Relaxed structures: P63/mmc Zr(0001) on F-43m InAs(111)A

7 cells of Zr(0001) on 4 of InAs(111)A, with [1-540] along [10-1]; the film is strained by +0.5% and +0.5% in the plane and −0.3% along its normal. The learned potential PET-MAD placed the film on the substrate, for up to three pairs of terminations. DFT then relaxed up to 6 Å on each side of the interface, with the rest of the substrate held and the rest of the film rigid, and the same atoms of each slab alone.

The interface (28 As, 28 In and 35 Zr atoms), relaxed in r2SCAN+rVV10:
91
Lattice="8.6093 0 0 -4.3047 7.4559 0 0 0 50.4" pbc="T T F"
In 0.003 7.455 7.602
As 0 2.475 8.632
As 4.303 2.349 9.111
As -2.032 6.274 9.112
As 2.045 6.272 9.109
In 0.004 0.141 9.808
In -2.024 3.646 9.805
In 2.021 3.648 9.809
In 0.009 7.454 10.451
As -2.154 3.729 12.507
As 2.155 3.73 12.509
As 4.305 7.451 12.507
As 4.305 0.002 12.94
In 2.152 1.243 13.466
In 6.457 1.243 13.466
In 0 4.971 13.466
In 4.305 4.971 13.466
As 2.152 1.243 16.102
As 6.457 1.243 16.102
As 0 4.971 16.102
As 4.305 4.971 16.102
In 0 2.485 16.981
In 4.305 2.485 16.981
In -2.152 6.213 16.981
In 2.152 6.213 16.981
As 0 2.485 19.617
As 4.305 2.485 19.617
As -2.152 6.213 19.617
As 2.152 6.213 19.617
In 0 0 20.496
In 4.305 0 20.496
In -2.152 3.728 20.496
In 2.152 3.728 20.496
As 0 0 23.132
As 4.305 0 23.132
As -2.152 3.728 23.132
As 2.152 3.728 23.132
In 2.152 1.243 24.011
In 6.457 1.243 24.011
In 0 4.971 24.011
In 4.305 4.971 24.011
As 2.129 1.133 26.599
As 0.044 5.039 26.596
As 6.528 1.379 26.692
As 4.151 4.975 26.702
In 4.233 2.448 27.486
In -2.198 6.09 27.471
In 0.149 2.586 27.561
In 2.065 6.384 27.672
In 4.05 1.823 30.181
In 0.961 3.262 30.212
In -1.841 5.48 30.171
As 1.305 6.67 30.389
As 6.783 2.719 30.65
As 1.237 0.474 30.856
As 4.09 4.836 30.896
Zr 7.411 0.675 32.2
Zr -0.275 7.197 32.488
Zr 2.223 5.086 32.675
Zr -0.759 4.025 32.799
Zr 1.906 1.993 32.904
Zr 4.898 3 32.861
Zr -3.144 6.13 32.968
Zr 5.512 1.059 35.07
Zr -0.166 2.135 35.123
Zr 0.512 5.429 35.222
Zr 3.526 6.539 35.198
Zr 2.508 0.142 35.301
Zr 3.012 3.404 35.314
Zr 6.088 4.342 35.384
Zr 7.303 0.857 37.812
Zr 1.769 1.922 37.812
Zr 4.843 2.987 37.812
Zr -0.691 4.053 37.812
Zr 2.384 5.118 37.812
Zr -3.151 6.183 37.812
Zr -0.076 7.248 37.812
Zr 2.383 0.148 40.414
Zr 5.457 1.213 40.414
Zr -0.077 2.278 40.414
Zr 2.998 3.343 40.414
Zr -2.537 4.408 40.414
Zr 0.538 5.473 40.414
Zr 3.613 6.539 40.414
Zr 7.297 0.854 42.834
Zr 1.763 1.919 42.834
Zr 4.838 2.984 42.834
Zr -0.697 4.049 42.834
Zr 2.378 5.114 42.834
Zr -3.157 6.179 42.834
Zr -0.082 7.244 42.834

The slab of F-43m InAs(111)A alone (28 As and 28 In atoms), relaxed in r2SCAN+rVV10:
56
Lattice="8.6093 0 0 -4.3047 7.4559 0 0 0 35.84" pbc="T T F"
In 0.003 7.455 6.572
As 0 2.475 7.602
As 4.303 2.349 8.08
As -2.032 6.274 8.081
As 2.045 6.272 8.078
In 0.004 0.141 8.777
In -2.024 3.646 8.775
In 2.021 3.648 8.779
In 0.009 7.454 9.421
As -2.154 3.729 11.476
As 2.155 3.73 11.479
As 4.305 7.451 11.477
As 4.305 0.002 11.91
In 2.152 1.243 12.436
In 6.457 1.243 12.436
In 0 4.971 12.436
In 4.305 4.971 12.436
As 2.152 1.243 15.072
As 6.457 1.243 15.072
As 0 4.971 15.072
As 4.305 4.971 15.072
In 0 2.485 15.951
In 4.305 2.485 15.951
In -2.152 6.213 15.951
In 2.152 6.213 15.951
As 0 2.485 18.587
As 4.305 2.485 18.587
As -2.152 6.213 18.587
As 2.152 6.213 18.587
In 0 0 19.466
In 4.305 0 19.466
In -2.152 3.728 19.466
In 2.152 3.728 19.466
As 0 0 22.102
As 4.305 0 22.102
As -2.152 3.728 22.102
As 2.152 3.728 22.102
In 2.152 1.243 22.98
In 6.457 1.243 22.98
In 0 4.971 22.98
In 4.305 4.971 22.98
As 2.144 1.246 25.607
As 6.461 1.241 25.608
As -0.01 4.976 25.629
As 4.299 4.979 25.608
In -0.002 2.475 26.537
In 4.305 2.487 26.473
In -2.176 6.228 26.541
In 2.16 6.221 26.537
As 0.008 2.161 29.207
As 4.315 2.481 29.16
As -2.479 6.402 29.209
As 2.434 6.368 29.207
In -1.979 3.844 29.268
In 1.99 3.821 29.267
In -0.015 7.252 29.268

The strained slab of P63/mmc Zr(0001) alone (35 Zr atoms), relaxed in r2SCAN+rVV10:
35
Lattice="8.6093 0 0 -4.3047 7.4559 0 0 0 24" pbc="T T F"
Zr 7.229 0.821 6.977
Zr 1.695 1.887 6.977
Zr 4.769 2.954 6.977
Zr -0.765 4.017 6.978
Zr 2.309 5.083 6.976
Zr -3.227 6.15 6.977
Zr -0.151 7.213 6.978
Zr 2.365 0.135 9.382
Zr 5.44 1.201 9.382
Zr -0.094 2.265 9.38
Zr 2.98 3.33 9.38
Zr 6.055 4.397 9.381
Zr 0.521 5.46 9.381
Zr 3.595 6.525 9.382
Zr 7.281 0.827 12
Zr 1.746 1.892 12
Zr 4.821 2.957 12
Zr -0.713 4.022 12
Zr 2.361 5.088 12
Zr -3.173 6.153 12
Zr -0.098 7.218 12
Zr 2.36 0.118 14.601
Zr 5.435 1.183 14.601
Zr -0.099 2.248 14.601
Zr 2.975 3.313 14.601
Zr 6.05 4.378 14.601
Zr 0.516 5.443 14.601
Zr 3.59 6.508 14.601
Zr 7.275 0.823 17.022
Zr 1.741 1.889 17.022
Zr 4.815 2.954 17.022
Zr -0.719 4.019 17.022
Zr 2.356 5.084 17.022
Zr -3.179 6.149 17.022
Zr -0.104 7.214 17.022

The interface (28 As, 28 In and 35 Zr atoms), relaxed in r2SCAN+rVV10:
91
Lattice="8.6093 0 0 -4.3047 7.4559 0 0 0 50.4" pbc="T T F"
As 4.307 2.415 7.701
As -2.089 6.244 7.7
As 2.097 6.245 7.7
In 2.574 3.971 8.877
In 6.053 3.959 8.869
In 4.309 6.977 8.868
In 0.003 7.455 8.866
As 0 0.017 11.46
As -2.137 3.715 11.464
As 2.136 3.714 11.466
As 0 7.451 11.495
In 2.167 1.229 12.349
In 6.443 1.23 12.349
In -0.002 4.984 12.35
In 4.304 4.97 12.359
As 2.152 1.243 14.985
As 6.457 1.243 14.985
As 0 4.971 14.985
As 4.305 4.971 14.985
In 0 2.485 15.863
In 4.305 2.485 15.863
In -2.152 6.213 15.863
In 2.152 6.213 15.863
As 0 2.485 18.499
As 4.305 2.485 18.499
As -2.152 6.213 18.499
As 2.152 6.213 18.499
In 0 0 19.378
In 4.305 0 19.378
In -2.152 3.728 19.378
In 2.152 3.728 19.378
As 0 0 22.014
As 4.305 0 22.014
As -2.152 3.728 22.014
As 2.152 3.728 22.014
In 2.152 1.243 22.893
In 6.457 1.243 22.893
In 0 4.971 22.893
In 4.305 4.971 22.893
As 2.152 1.243 25.529
As 6.457 1.243 25.529
As 0 4.971 25.529
As 4.305 4.971 25.529
In 4.3 2.477 26.34
In 2.146 6.212 26.333
In -2.147 6.224 26.38
In 0.007 2.469 26.551
As 4.42 2.858 28.919
As 1.99 6.127 28.959
As -1.841 6.52 28.976
As -0.037 2.078 29.294
In -1.836 4.028 29.842
In 4.618 0.373 30.132
In 1.865 3.789 30.147
In 4.368 6.174 30.054
Zr 1.404 1.055 31.514
Zr 4.466 3.05 31.586
Zr -1.002 2.616 32.37
Zr 2.628 6.643 32.428
Zr -2.825 5.426 32.588
As 0.02 5.275 32.887
Zr 3.938 0.476 32.99
Zr 2.1 3.54 33.186
Zr 0.068 0.66 34.631
Zr 5.756 2.637 34.714
Zr 3.778 5.06 35.089
Zr 1.254 6.776 35.168
Zr 0.15 3.682 35.26
Zr -1.832 6.028 35.258
Zr 2.953 1.636 35.397
Zr 1.754 0.274 37.706
Zr 4.829 1.339 37.706
Zr -0.706 2.404 37.706
Zr 2.369 3.469 37.706
Zr 5.444 4.534 37.706
Zr -0.091 5.599 37.706
Zr 2.984 6.665 37.706
Zr -0.092 0.629 40.308
Zr 2.983 1.695 40.308
Zr 6.058 2.76 40.308
Zr 0.523 3.825 40.308
Zr 3.598 4.89 40.308
Zr -1.936 5.955 40.308
Zr 1.138 7.02 40.308
Zr 1.748 0.27 42.728
Zr 4.823 1.335 42.728
Zr -0.712 2.4 42.728
Zr 2.363 3.466 42.728
Zr 5.438 4.531 42.728
Zr -0.097 5.596 42.728
Zr 2.978 6.661 42.728

The slab of F-43m InAs(111)A alone (28 As and 28 In atoms), relaxed in r2SCAN+rVV10:
56
Lattice="8.6093 0 0 -4.3047 7.4559 0 0 0 38.4" pbc="T T F"
As 4.307 2.415 7.168
As -2.089 6.244 7.167
As 2.097 6.245 7.168
In 2.574 3.971 8.344
In 6.053 3.959 8.336
In 4.309 6.977 8.336
In 0.003 7.455 8.333
As 0 0.017 10.928
As -2.137 3.715 10.932
As 2.136 3.714 10.934
As 0 7.451 10.963
In 2.167 1.229 11.816
In 6.443 1.23 11.816
In -0.002 4.984 11.817
In 4.304 4.97 11.826
As 2.152 1.243 14.452
As 6.457 1.243 14.452
As 0 4.971 14.452
As 4.305 4.971 14.452
In 0 2.485 15.331
In 4.305 2.485 15.331
In -2.152 6.213 15.331
In 2.152 6.213 15.331
As 0 2.485 17.966
As 4.305 2.485 17.966
As -2.152 6.213 17.966
As 2.152 6.213 17.966
In 0 0 18.845
In 4.305 0 18.845
In -2.152 3.728 18.845
In 2.152 3.728 18.845
As 0 0 21.481
As 4.305 0 21.481
As -2.152 3.728 21.481
As 2.152 3.728 21.481
In 2.152 1.243 22.36
In 6.457 1.243 22.36
In 0 4.971 22.36
In 4.305 4.971 22.36
As 2.152 1.243 24.996
As 6.457 1.243 24.996
As 0 4.971 24.996
As 4.305 4.971 24.996
In -0.001 2.477 25.796
In -2.161 6.218 25.782
In 2.159 6.218 25.797
In 4.305 2.486 26.143
As -0.006 2.52 28.403
As -2.097 6.187 28.382
As 2.126 6.208 28.404
In -4.282 7.449 28.615
As 4.293 2.496 29.038
In -1.932 3.858 29.654
In 1.911 3.872 29.652
In 0.004 7.208 29.653
As -0.009 4.981 31.322
